Relaxed structures from a DFT study of one added water molecule (whole or as two hydroxyls) in amorphous In-Zn oxide (In:Zn = 1:3)

They can include metastable forms and reference structures, such as a clean host or a free molecule. Learned potentials proposed many of the starting structures, and made any amorphous part.

A periodic cell (H2In18O82Zn54), relaxed in r2SCAN:
156
Lattice="12.3602 0 0 0 12.3602 0 0 0 12.3602" pbc="T T T"
O 11.092 9.967 0.141
O 6.171 9.156 0.258
O 4.68 6.867 0.449
O 1.079 8.008 0.526
Zn 0.677 9.951 0.46
Zn 3.514 1.556 0.577
O 2.789 4.85 0.799
O 11.412 3.343 0.914
In 1.112 3.624 0.903
O 6.721 4.304 0.913
O 6.308 0.985 0.986
O 1.553 1.51 1.018
Zn 11.652 7.113 0.974
O 3.789 11.906 0.997
Zn 8.711 3.861 1.062
O 11.299 0.07 1.223
Zn 8.157 0.357 1.262
Zn 2.115 6.563 1.406
Zn 4.023 8.707 1.362
O 9.475 5.552 1.513
O 8.799 8.51 1.58
Zn 6.075 2.726 1.838
Zn 5.803 5.895 1.758
H 11.815 11.789 1.756
O 8.972 2.051 1.875
O 0.284 5.647 1.945
Zn 10.327 9.682 1.88
Zn 10.934 1.818 2.017
Zn 2.111 12.103 1.957
O 4.227 2.28 2.147
Zn 10.97 4.699 2.346
In 6.971 9.242 2.297
O 0.933 10.633 2.316
In 5.351 12.052 2.423
Zn 3.513 3.992 2.53
O 7.462 11.378 2.488
O 11.477 8.179 2.612
Zn 8.776 6.828 2.674
O 2.821 7.789 2.727
O 4.946 9.891 2.698
O 6.822 7.135 2.853
Zn 1.042 8.704 2.924
O 1.678 3.666 3.023
O 4.708 5.202 3.353
O 11.848 1.682 3.714
O 10.133 10.582 3.664
O 2.347 0.292 3.808
Zn 1.433 1.971 3.807
O 6.579 2.405 3.796
Zn 1.062 5.361 3.778
In 8.587 2.541 3.949
O 10.041 3.939 3.941
Zn 3.834 6.763 4.196
Zn 11.035 12.289 4.235
Zn 8.263 11.202 4.357
O 7.176 9.422 4.504
Zn 1.464 10.948 4.481
O 5.193 12.162 4.55
O 9.292 0.728 4.623
Zn 5.635 3.998 4.611
O 9.337 7.123 4.58
In 10.764 8.728 4.551
O 0.453 9.125 4.819
In 5.047 9.895 4.879
In 7.099 7.317 5.04
Zn 3.6 0.933 5.127
Zn 11.61 3.045 5.121
O 12.051 4.941 5.109
O 7.119 5.152 5.106
O 2.148 6.265 5.114
Zn 10.167 5.472 5.15
O 2.936 9.873 5.252
O 5.023 7.741 5.378
O 0.082 11.93 5.541
O 4.625 2.63 5.706
Zn 1.892 8.127 5.697
In 6.362 1.167 5.768
O 1.69 2.613 5.801
O 7.604 11.752 6.199
O 7.893 2.515 6.49
Zn 0.741 5.581 6.547
O 10.202 9.232 6.545
Zn 9.431 1.169 6.56
Zn 11.637 10.59 6.726
O 2.88 0.132 6.791
In 0.88 1.022 6.843
O 11.236 2.273 6.904
In 3.198 3.638 6.97
In 7.748 4.927 7.016
O 12.301 7.241 7.047
O 9.816 5.232 7.096
O 5.074 9.952 7.098
Zn 8.899 10.55 7.224
O 7.234 7.111 7.27
Zn 10.418 7.296 7.328
In 3.008 10.369 7.332
Zn 5.133 7.931 7.39
O 10.272 11.962 7.405
O 4.309 5.394 7.492
O 2.746 8.132 7.623
O 0.885 10.286 7.737
Zn 6.36 11.222 7.751
O 5.869 0.775 7.91
O 1.623 4.773 8.013
Zn 10.521 3.648 8.139
Zn 0.803 8.341 8.281
Zn 3.962 0.595 8.378
Zn 2.864 6.344 8.415
Zn 7.251 2.221 8.493
O 3.37 2.454 8.717
O 7.683 10.142 8.685
O 7.029 4.269 8.799
O 0.679 0.806 8.953
O 9.265 2.016 8.96
Zn 5.502 5.57 8.969
In 10.874 0.634 9.104
O 9.88 7.585 9.105
In 7.762 7.99 9.226
O 3.099 11.321 9.296
O 5.604 7.544 9.444
In 0.902 11.043 9.69
O 11.223 4.549 9.754
Zn 0.89 4.825 9.839
Zn 1.961 1.983 10.043
O 11.1 11.059 10.002
Zn 4.69 2.766 10.132
O 0.537 8.885 10.1
Zn 9.99 5.947 10.317
O 2.316 6.248 10.338
O 6.636 2.221 10.479
O 5.023 4.597 10.646
In 10.752 8.962 10.587
Zn 7.662 10.747 10.626
O 8.026 6.309 10.838
Zn 8.729 1.732 10.885
O 8.6 9.107 10.951
O 5.794 11.267 10.962
O 3.705 1.283 11.062
O 11.124 1.287 11.12
O 1.029 3.319 11.084
In 7.127 4.401 11.076
Zn 1.954 8.007 11.135
Zn 11.089 3.285 11.298
Zn 5.162 8.057 11.272
In 3.676 11.209 11.333
Zn 6.046 0.695 11.475
O 9.026 3.525 11.516
Zn 3.709 5.572 11.634
O 10.657 7.142 11.731
O 3.491 9.129 11.748
O 1.403 11.44 11.69
O 8.559 12.298 11.661
Zn 10.417 11.685 11.841
Zn 0.344 0.736 12.13
Zn 8.7 7.582 12.244
H 6.084 10.055 12.228

A periodic cell (H2In18O82Zn54), relaxed in HSE06:
156
Lattice="12.3602 0 0 0 12.3602 0 0 0 12.3602" pbc="T T T"
O 11.08 9.977 0.137
O 6.179 9.161 0.261
O 4.684 6.863 0.446
O 1.073 8.015 0.519
Zn 0.663 9.959 0.455
Zn 3.514 1.543 0.582
O 2.766 4.859 0.792
O 11.427 3.341 0.912
In 1.117 3.615 0.899
O 6.727 4.297 0.905
O 6.295 0.971 0.992
O 1.559 1.513 1.012
Zn 11.65 7.12 0.978
O 3.789 11.896 1
Zn 8.71 3.867 1.055
O 11.311 0.067 1.217
Zn 8.143 0.352 1.246
Zn 2.083 6.563 1.411
Zn 4.014 8.689 1.363
O 9.483 5.547 1.531
O 8.787 8.512 1.578
H 11.831 11.791 1.743
Zn 6.082 2.715 1.844
Zn 5.806 5.887 1.761
O 8.973 2.045 1.871
Zn 10.317 9.681 1.878
Zn 10.938 1.813 2.004
O 0.275 5.655 1.958
Zn 2.117 12.108 1.969
O 4.232 2.31 2.126
In 6.965 9.232 2.297
O 0.933 10.641 2.308
Zn 10.973 4.687 2.35
In 5.358 12.024 2.413
Zn 3.505 4.003 2.517
O 7.456 11.364 2.477
O 11.466 8.19 2.615
Zn 8.79 6.84 2.678
O 2.808 7.783 2.724
O 4.948 9.88 2.697
O 6.831 7.131 2.852
Zn 1.034 8.717 2.921
O 1.672 3.667 3.013
O 4.708 5.195 3.358
O 11.838 1.686 3.712
O 10.13 10.581 3.669
O 2.342 0.304 3.815
Zn 1.421 1.981 3.82
O 6.598 2.418 3.805
Zn 1.048 5.345 3.792
In 8.597 2.513 3.931
O 10.021 3.929 3.947
Zn 3.828 6.754 4.198
Zn 11.034 12.29 4.246
Zn 8.255 11.193 4.347
In 10.765 8.739 4.547
O 7.157 9.412 4.494
Zn 1.466 10.957 4.493
O 5.202 12.163 4.533
O 9.295 0.73 4.636
Zn 5.648 4 4.62
O 9.348 7.131 4.587
O 0.446 9.129 4.816
In 5.036 9.888 4.871
In 7.093 7.32 5.026
Zn 3.605 0.922 5.135
Zn 11.578 3.038 5.125
O 12.036 4.928 5.116
O 7.11 5.174 5.141
O 2.136 6.275 5.111
Zn 10.148 5.46 5.157
O 2.937 9.876 5.258
O 5.027 7.743 5.371
O 0.083 11.94 5.552
O 4.633 2.625 5.714
Zn 1.881 8.132 5.702
In 6.363 1.163 5.767
O 1.716 2.597 5.816
O 7.604 11.743 6.186
O 7.877 2.492 6.503
Zn 0.735 5.587 6.543
O 10.207 9.242 6.533
Zn 9.428 1.17 6.573
Zn 11.64 10.599 6.735
O 2.877 0.115 6.795
In 0.889 1.02 6.844
O 11.242 2.272 6.911
In 3.209 3.624 6.981
In 7.738 4.969 7.038
O 9.797 5.233 7.102
O 12.295 7.238 7.063
O 5.064 9.955 7.084
Zn 8.904 10.557 7.231
O 7.237 7.139 7.271
Zn 10.416 7.32 7.332
In 3.006 10.361 7.335
Zn 5.18 7.953 7.384
O 10.275 11.965 7.419
O 4.313 5.368 7.512
O 2.731 8.134 7.627
O 0.89 10.29 7.742
Zn 6.366 11.213 7.728
O 5.866 0.761 7.896
O 1.629 4.766 8.001
Zn 10.509 3.647 8.145
Zn 0.805 8.348 8.284
Zn 3.965 0.582 8.373
Zn 2.866 6.339 8.401
Zn 7.252 2.226 8.477
O 3.383 2.444 8.717
O 7.679 10.142 8.684
O 7.031 4.28 8.799
O 0.683 0.8 8.941
O 9.283 2.005 8.957
Zn 5.504 5.581 8.986
In 10.888 0.634 9.104
O 9.878 7.603 9.109
In 7.77 8 9.235
O 3.099 11.307 9.301
O 5.623 7.552 9.448
In 0.905 11.04 9.688
O 11.225 4.549 9.761
Zn 0.898 4.817 9.833
Zn 1.974 1.984 10.03
O 11.112 11.061 9.996
Zn 4.703 2.778 10.125
O 0.527 8.893 10.102
Zn 10.001 5.963 10.316
O 2.322 6.251 10.332
O 6.645 2.215 10.465
In 10.752 8.971 10.593
Zn 7.65 10.754 10.628
O 5.039 4.599 10.657
O 8.03 6.303 10.832
Zn 8.708 1.73 10.866
O 8.602 9.113 10.939
O 5.785 11.263 10.986
O 3.749 1.282 11.065
O 11.14 1.282 11.11
O 1.05 3.312 11.081
In 7.136 4.402 11.075
Zn 1.946 8.006 11.13
Zn 11.083 3.275 11.297
Zn 5.166 8.066 11.281
In 3.676 11.194 11.335
Zn 5.998 0.708 11.476
O 9.019 3.517 11.514
Zn 3.709 5.567 11.637
O 10.655 7.159 11.731
O 3.49 9.127 11.747
O 1.409 11.439 11.675
O 8.562 12.298 11.656
Zn 10.42 11.697 11.826
Zn 0.352 0.729 12.132
Zn 8.705 7.595 12.233
H 6.08 10.055 12.236

A periodic cell (H2In18O82Zn54), relaxed in r2SCAN:
156
Lattice="12.3602 0 0 0 12.3602 0 0 0 12.3602" pbc="T T T"
O 11.099 9.985 0.092
O 4.976 6.966 0.343
Zn 3.554 1.529 0.547
O 1.068 8.011 0.453
O 6.232 9.779 0.54
Zn 0.648 9.969 0.539
O 2.832 4.904 0.749
O 11.457 3.287 0.944
In 1.161 3.61 0.909
O 6.782 4.32 0.88
O 1.551 1.454 1.035
Zn 11.584 7.093 1.022
O 3.876 11.901 1.008
O 6.564 0.85 1.088
Zn 8.772 3.986 1.05
Zn 2.044 6.562 1.362
Zn 4.134 8.661 1.352
O 10.273 12.245 1.448
O 9.639 5.644 1.477
O 8.793 8.613 1.469
Zn 8.391 0.326 1.667
Zn 6.288 2.652 1.82
Zn 5.948 5.915 1.753
Zn 10.848 1.692 1.881
Zn 10.324 9.916 1.892
Zn 2.173 12.07 1.947
O 4.387 2.325 1.99
O 8.896 2.288 1.991
O 0.301 5.628 1.96
O 1.105 10.547 2.348
Zn 3.644 4.008 2.407
Zn 11.007 4.613 2.399
In 7.078 9.274 2.52
In 5.405 11.997 2.473
Zn 8.912 6.933 2.626
O 11.477 8.282 2.552
O 2.886 7.726 2.667
O 4.986 9.808 2.796
O 7.457 11.374 2.776
O 6.948 7.141 2.899
Zn 1.088 8.638 2.907
O 1.822 3.65 2.973
O 4.799 5.214 3.303
O 11.859 1.697 3.582
Zn 1.434 1.954 3.731
O 2.391 0.298 3.782
O 6.586 2.383 3.844
Zn 1.176 5.307 3.777
O 10.13 10.537 3.785
O 10.075 3.994 4.014
In 8.595 2.624 4.059
Zn 11.051 12.293 4.074
Zn 3.91 6.73 4.177
Zn 1.487 10.926 4.422
O 9.437 7.089 4.539
Zn 8.349 11.2 4.524
O 9.344 0.769 4.627
Zn 5.623 3.981 4.614
In 10.833 8.695 4.555
O 5.179 12.136 4.605
O 7.228 9.362 4.691
O 0.518 9.033 4.807
In 5.09 9.863 4.942
Zn 3.587 0.951 5.132
Zn 11.636 3.016 5.06
O 12.166 4.9 5.08
O 2.222 6.242 5.121
In 7.199 7.248 5.118
O 7.104 5.105 5.173
Zn 10.319 5.513 5.218
O 2.966 9.861 5.237
O 5.087 7.674 5.442
O 0.089 11.919 5.447
Zn 2.01 8.106 5.62
O 1.704 2.572 5.745
O 4.624 2.619 5.718
In 6.363 1.162 5.762
O 7.639 11.784 6.273
O 7.937 2.485 6.488
O 10.23 9.255 6.524
Zn 9.505 1.157 6.556
Zn 0.68 5.629 6.587
Zn 11.636 10.624 6.657
O 2.854 0.152 6.794
In 0.837 1.004 6.801
O 11.309 2.231 6.849
In 3.144 3.618 6.936
In 7.922 4.751 7
O 9.962 5.055 7.11
O 12.062 7.165 7.129
O 5.027 9.94 7.137
O 7.959 7.006 7.186
Zn 8.942 10.52 7.232
Zn 10.126 7.349 7.345
In 2.97 10.415 7.292
O 4.226 5.377 7.427
Zn 4.792 7.902 7.385
O 10.297 11.947 7.422
O 2.709 8.09 7.587
O 0.872 10.284 7.686
Zn 6.37 11.178 7.717
O 5.881 0.738 7.917
O 1.566 4.747 8.026
Zn 0.72 8.339 8.14
Zn 10.662 3.568 8.172
Zn 3.967 0.611 8.362
Zn 2.814 6.293 8.439
Zn 7.259 2.147 8.505
O 7.695 9.991 8.601
O 3.396 2.471 8.71
O 7.019 4.18 8.746
O 0.657 0.794 8.941
O 9.347 2.024 8.935
Zn 5.433 5.351 8.875
In 7.695 7.823 9.13
In 10.86 0.551 9.159
O 5.553 7.373 9.178
O 9.868 7.787 9.239
O 3.101 11.31 9.27
In 0.949 11.034 9.654
O 11.278 4.544 9.802
Zn 0.933 4.822 9.897
Zn 1.948 1.994 9.973
O 0.708 8.855 10.015
O 11.163 10.99 9.99
Zn 4.693 2.647 10.216
Zn 10.064 5.972 10.255
O 2.388 6.23 10.367
Zn 7.576 10.658 10.407
O 6.638 2.169 10.499
O 5.045 4.523 10.638
In 11.031 8.93 10.601
O 8.131 6.165 10.726
Zn 8.778 1.707 10.848
O 3.547 1.241 11.033
In 7.158 4.325 11.035
O 5.754 11.294 10.971
O 1.024 3.274 11.107
Zn 2.086 8.029 11.134
Zn 5.329 8.089 11.075
O 7.419 8.743 11.053
O 11.171 1.211 11.199
O 8.518 12.179 11.193
Zn 11.113 3.266 11.337
In 3.671 11.253 11.317
O 9.068 3.45 11.533
Zn 6.451 0.58 11.584
Zn 3.856 5.631 11.655
O 10.625 7.195 11.729
O 3.679 9.112 11.687
O 1.427 11.399 11.691
Zn 10.336 11.722 11.9
Zn 0.472 0.753 12.021
Zn 8.677 7.533 12.166
H 5.963 10.535 12.243
H 6.859 9.292 12.261

A periodic cell (H2In18O82Zn54), relaxed in HSE06:
156
Lattice="12.3602 0 0 0 12.3602 0 0 0 12.3602" pbc="T T T"
O 11.089 9.998 0.082
O 4.967 6.957 0.34
O 1.063 8.018 0.448
Zn 3.552 1.514 0.549
O 6.239 9.765 0.542
Zn 0.638 9.977 0.535
O 2.803 4.904 0.737
O 11.466 3.287 0.943
In 1.159 3.598 0.907
O 6.789 4.321 0.869
O 1.552 1.454 1.029
Zn 8.77 3.992 1.038
Zn 11.582 7.104 1.024
O 3.881 11.895 1.015
O 6.559 0.84 1.101
Zn 4.122 8.646 1.349
Zn 2.021 6.559 1.361
O 10.267 12.253 1.442
O 9.637 5.646 1.488
O 8.78 8.611 1.476
Zn 8.388 0.327 1.678
Zn 6.291 2.649 1.823
Zn 5.949 5.911 1.757
Zn 10.84 1.699 1.887
Zn 10.312 9.918 1.887
O 8.89 2.296 1.994
O 4.393 2.361 1.954
O 0.292 5.64 1.972
Zn 2.18 12.076 1.957
O 1.111 10.552 2.342
Zn 3.631 4.021 2.392
Zn 11.006 4.614 2.397
In 7.073 9.258 2.527
In 5.416 11.969 2.466
Zn 8.919 6.939 2.64
O 11.466 8.299 2.551
O 2.874 7.719 2.662
O 4.992 9.799 2.794
O 7.456 11.353 2.767
O 6.953 7.136 2.909
Zn 1.081 8.649 2.903
O 1.813 3.651 2.962
O 4.794 5.207 3.305
O 11.854 1.703 3.587
Zn 1.426 1.964 3.745
O 2.387 0.31 3.786
Zn 1.165 5.296 3.787
O 10.129 10.543 3.789
O 6.602 2.396 3.854
O 10.06 3.993 4.016
In 8.602 2.615 4.052
Zn 11.049 12.3 4.095
Zn 3.906 6.721 4.18
Zn 1.487 10.934 4.422
In 10.831 8.711 4.548
Zn 8.344 11.194 4.516
O 9.344 0.782 4.637
Zn 5.632 3.985 4.622
O 9.451 7.103 4.552
O 5.192 12.137 4.589
O 7.21 9.353 4.688
O 0.509 9.037 4.803
In 5.08 9.854 4.933
Zn 3.595 0.939 5.137
Zn 11.61 3.015 5.066
O 12.156 4.889 5.085
O 2.21 6.255 5.115
In 7.196 7.253 5.126
O 7.09 5.128 5.205
Zn 10.31 5.508 5.224
O 2.965 9.865 5.239
O 5.086 7.679 5.442
O 0.095 11.928 5.458
Zn 2.001 8.115 5.622
O 4.632 2.611 5.722
In 6.366 1.163 5.756
O 1.726 2.563 5.76
O 7.647 11.786 6.262
O 7.923 2.481 6.496
O 10.235 9.269 6.512
Zn 9.5 1.159 6.57
Zn 0.677 5.631 6.584
Zn 11.644 10.631 6.667
O 2.85 0.143 6.797
In 0.843 1.01 6.799
O 11.321 2.225 6.853
In 3.158 3.6 6.948
In 7.919 4.764 7.009
O 9.947 5.042 7.11
O 12.062 7.161 7.147
O 5.014 9.951 7.119
O 7.961 7.018 7.194
In 2.967 10.419 7.287
Zn 8.952 10.528 7.251
O 4.226 5.347 7.439
Zn 10.129 7.386 7.353
Zn 4.787 7.924 7.386
O 10.303 11.95 7.433
O 2.71 8.085 7.587
O 0.884 10.28 7.69
Zn 6.376 11.17 7.688
O 5.881 0.729 7.899
O 1.57 4.737 8.018
Zn 0.731 8.339 8.146
Zn 10.654 3.565 8.175
Zn 3.972 0.6 8.357
Zn 2.817 6.277 8.43
Zn 7.249 2.152 8.489
O 7.689 9.993 8.601
O 3.412 2.461 8.709
O 7.025 4.184 8.743
O 0.665 0.786 8.931
O 9.37 2.006 8.924
Zn 5.444 5.36 8.88
In 7.698 7.827 9.133
In 10.881 0.545 9.159
O 5.562 7.378 9.172
O 9.865 7.812 9.25
O 3.103 11.297 9.272
In 0.958 11.03 9.65
O 11.278 4.546 9.809
Zn 0.935 4.813 9.891
Zn 1.965 1.992 9.966
O 0.703 8.861 10.018
O 11.181 10.988 9.98
Zn 4.706 2.645 10.219
Zn 10.069 5.986 10.258
O 2.392 6.231 10.361
Zn 7.555 10.653 10.409
O 6.651 2.161 10.492
O 5.061 4.518 10.639
In 11.04 8.94 10.604
O 8.131 6.16 10.716
Zn 8.773 1.709 10.816
O 3.563 1.234 11.029
In 7.166 4.324 11.03
O 5.746 11.289 10.994
O 1.032 3.263 11.105
Zn 2.083 8.028 11.129
Zn 5.331 8.092 11.08
O 7.415 8.736 11.051
O 11.179 1.202 11.19
O 8.508 12.18 11.185
Zn 11.112 3.258 11.335
In 3.672 11.249 11.318
O 9.064 3.447 11.526
Zn 6.463 0.573 11.592
Zn 3.853 5.612 11.652
O 10.622 7.215 11.728
O 3.678 9.116 11.684
O 1.433 11.398 11.678
Zn 10.322 11.734 11.896
Zn 0.482 0.748 12.013
Zn 8.68 7.54 12.16
H 6.864 9.287 12.268
H 5.961 10.517 12.258
